Relaxed structures: Fm-3m Cu(110) on P63/mmc Zr2N2S(10-10)

5 cells of Cu(110) on 1 of Zr2N2S(10-10), with [001] along [1-210]; the film is strained by +1.8% and +1.2% in the plane and −0.8% along its normal. The learned potential PET-MAD placed the film on the substrate, for up to three pairs of terminations. DFT then relaxed up to 6 Å on each side of the interface, with the rest of the substrate held and the rest of the film rigid, and the same atoms of each slab alone.

The strained slab of Fm-3m Cu(110) alone (Cu50), relaxed in r2SCAN+rVV10:
50
Lattice="3.6117 0 0 0 12.8419 0 0 0 24" pbc="T T F"
Cu 1.013 1.915 6.498
Cu 1.013 4.483 6.498
Cu 1.013 7.052 6.498
Cu 1.013 9.62 6.498
Cu 1.013 12.189 6.498
Cu 2.819 0.631 7.6
Cu 2.819 3.2 7.6
Cu 2.819 5.768 7.6
Cu 2.819 8.336 7.6
Cu 2.819 10.905 7.6
Cu 1.014 1.916 8.905
Cu 1.014 4.484 8.905
Cu 1.014 7.053 8.905
Cu 1.014 9.621 8.905
Cu 1.014 12.189 8.905
Cu 2.82 0.632 10.129
Cu 2.82 3.2 10.129
Cu 2.82 5.769 10.129
Cu 2.82 8.337 10.129
Cu 2.82 10.905 10.129
Cu 1.014 1.916 11.37
Cu 1.014 4.484 11.37
Cu 1.014 7.053 11.37
Cu 1.014 9.621 11.37
Cu 1.014 12.189 11.37
Cu 2.82 0.632 12.618
Cu 2.82 3.2 12.618
Cu 2.82 5.769 12.618
Cu 2.82 8.337 12.618
Cu 2.82 10.905 12.618
Cu 1.014 1.916 13.845
Cu 1.014 4.484 13.845
Cu 1.014 7.053 13.845
Cu 1.014 9.621 13.845
Cu 1.014 12.19 13.845
Cu 2.82 0.633 15.066
Cu 2.82 3.201 15.066
Cu 2.82 5.77 15.066
Cu 2.82 8.338 15.066
Cu 2.82 10.906 15.066
Cu 1.012 1.913 16.361
Cu 1.012 4.482 16.361
Cu 1.012 7.05 16.361
Cu 1.012 9.618 16.361
Cu 1.012 12.187 16.361
Cu 2.818 0.627 17.47
Cu 2.818 3.196 17.47
Cu 2.818 5.764 17.47
Cu 2.818 8.332 17.47
Cu 2.818 10.901 17.47
